Relaxed point defects in Ca4AlSi3 (Imm2)

Each is one defect in a periodic cell, named by the atoms that it adds and removes. Nearby atoms may have rearranged, and its site needn't be the most stable one. Unless it was free, the lattice is the bulk crystal's, which may come from another functional.

One Ca vacancy (Al6Ca23Si18), relaxed in r2SCAN:
47
Lattice="6.8444 4.0064 -5.4432 13.6888 0 0 27.3775 -8.0128 -10.8864" pbc="T T T"
Ca 34.222 -3.961 -14.853
Ca 38.796 -4.008 -14.825
Ca 43.337 -4.008 -14.825
Ca 32.032 -1.889 -12.466
Ca 36.412 -1.889 -12.466
Ca 31.956 -6.047 -12.411
Ca 36.488 -6.047 -12.411
Ca 27.378 -1.993 -12.351
Ca 41.066 -6.012 -12.333
Al 29.656 -3.995 -11.559
Al 34.222 -3.99 -11.623
Al 38.788 -3.995 -11.559
Si 25.024 -6.054 -10.15
Si 29.731 -6.054 -10.15
Si 25.022 -1.94 -10.175
Si 29.733 -1.94 -10.175
Si 34.222 -6.028 -10.136
Si 34.222 -1.995 -10.075
Ca 22.792 -3.996 -9.359
Ca 31.963 -3.996 -9.359
Ca 18.241 0.01 -9.396
Ca 22.825 0.01 -9.396
Ca 27.378 -0.043 -9.429
Ca 15.892 -2.088 -7.034
Ca 25.174 -2.088 -7.034
Ca 20.533 -2.049 -6.961
Ca 11.413 2.034 -6.971
Ca 15.965 2.034 -6.971
Ca 20.533 2.057 -6.945
Si 18.225 -3.992 -6.168
Si 22.841 -3.992 -6.168
Al 13.689 -0.009 -6.176
Al 18.229 -0.007 -6.189
Al 22.837 -0.007 -6.189
Si 27.378 -3.991 -6.003
Si 18.251 -2.03 -4.706
Si 22.815 -2.03 -4.706
Si 9.131 2.023 -4.691
Si 13.689 2.017 -4.687
Si 18.246 2.023 -4.691
Si 13.689 -1.989 -4.621
Ca 11.407 -0.003 -3.906
Ca 15.97 -0.003 -3.906
Ca 20.533 -0.007 -3.93
Si 2.299 -0.004 -0.695
Si 6.844 -0.004 -0.688
Si 11.39 -0.004 -0.695

One Al vacancy (Al5Ca24Si18), relaxed in r2SCAN:
47
Lattice="6.8444 4.0064 -5.4432 13.6888 0 0 27.3775 -8.0128 -10.8864" pbc="T T T"
Ca 34.222 -4.009 -14.881
Ca 38.806 -4.012 -14.834
Ca 43.326 -4.012 -14.834
Ca 31.957 -6.108 -12.365
Ca 36.487 -6.108 -12.365
Ca 41.066 -6.054 -12.396
Ca 27.378 -1.97 -12.432
Ca 31.946 -1.904 -12.398
Ca 36.498 -1.904 -12.398
Al 29.692 -4.018 -11.62
Al 38.752 -4.018 -11.62
Si 34.222 -6.042 -10.262
Si 34.222 -1.977 -10.305
Si 25.1 -1.974 -10.155
Si 29.655 -1.974 -10.155
Si 25.114 -6.035 -10.095
Si 29.641 -6.035 -10.095
Ca 22.679 -3.996 -9.46
Ca 32.076 -3.996 -9.46
Ca 27.378 -3.979 -9.384
Ca 18.283 0.001 -9.433
Ca 22.784 0.001 -9.433
Ca 27.378 0.004 -9.424
Ca 15.98 -2.028 -6.988
Ca 20.533 -2.039 -7
Ca 25.086 -2.028 -6.988
Ca 11.403 2.03 -6.958
Ca 15.974 2.03 -6.958
Ca 20.533 2.048 -6.963
Si 18.256 -3.999 -6.164
Si 22.81 -3.999 -6.164
Si 27.378 -3.94 -6.15
Al 13.689 0.003 -6.198
Al 18.271 0.009 -6.18
Al 22.795 0.009 -6.18
Si 13.689 -1.987 -4.703
Si 18.248 -2.025 -4.705
Si 22.818 -2.025 -4.705
Si 13.689 1.979 -4.681
Si 9.112 2.02 -4.645
Si 18.266 2.02 -4.645
Ca 11.414 -0.012 -3.921
Ca 15.963 -0.012 -3.921
Ca 20.533 -0.029 -3.908
Si 6.844 -0.066 -0.675
Si 2.275 -0.007 -0.656
Si 11.414 -0.007 -0.656

One Si vacancy (Al6Ca24Si17), relaxed in r2SCAN:
47
Lattice="6.8444 4.0064 -5.4432 13.6888 0 0 27.3775 -8.0128 -10.8864" pbc="T T T"
Ca 38.792 -4.016 -14.859
Ca 43.341 -4.016 -14.859
Ca 34.222 -4.025 -14.844
Ca 31.943 -6.073 -12.405
Ca 36.501 -6.073 -12.405
Ca 41.066 -6.073 -12.42
Ca 31.969 -2.033 -12.379
Ca 36.475 -2.033 -12.379
Ca 27.378 -1.939 -12.413
Al 34.222 -4.07 -11.593
Al 29.668 -4.015 -11.633
Al 38.776 -4.015 -11.633
Si 34.222 -6.066 -10.15
Si 25.108 -6.017 -10.106
Si 29.647 -6.017 -10.106
Si 34.222 -2.092 -10.124
Si 25.091 -2 -10.115
Si 29.664 -2 -10.115
Ca 27.378 -3.994 -9.483
Ca 18.398 0.006 -9.459
Ca 22.669 0.006 -9.459
Ca 27.378 0.015 -9.417
Ca 22.807 -4.019 -9.333
Ca 31.948 -4.019 -9.333
Ca 20.533 -2.079 -6.986
Ca 15.962 -1.968 -6.961
Ca 25.104 -1.968 -6.961
Ca 11.398 2.064 -6.977
Ca 15.98 2.064 -6.977
Ca 20.533 2.08 -6.994
Al 18.26 0.01 -6.209
Al 22.806 0.01 -6.209
Al 13.689 0.06 -6.184
Si 18.181 -4.014 -6.115
Si 22.885 -4.014 -6.115
Si 18.237 -2.011 -4.7
Si 22.829 -2.011 -4.7
Si 13.689 -1.929 -4.721
Si 9.125 2.012 -4.694
Si 13.689 2.049 -4.723
Si 18.253 2.012 -4.694
Ca 11.437 0.007 -3.929
Ca 15.941 0.007 -3.929
Ca 20.533 -0.013 -3.929
Si 2.273 0.008 -0.668
Si 6.844 -0.002 -0.709
Si 11.416 0.008 -0.668
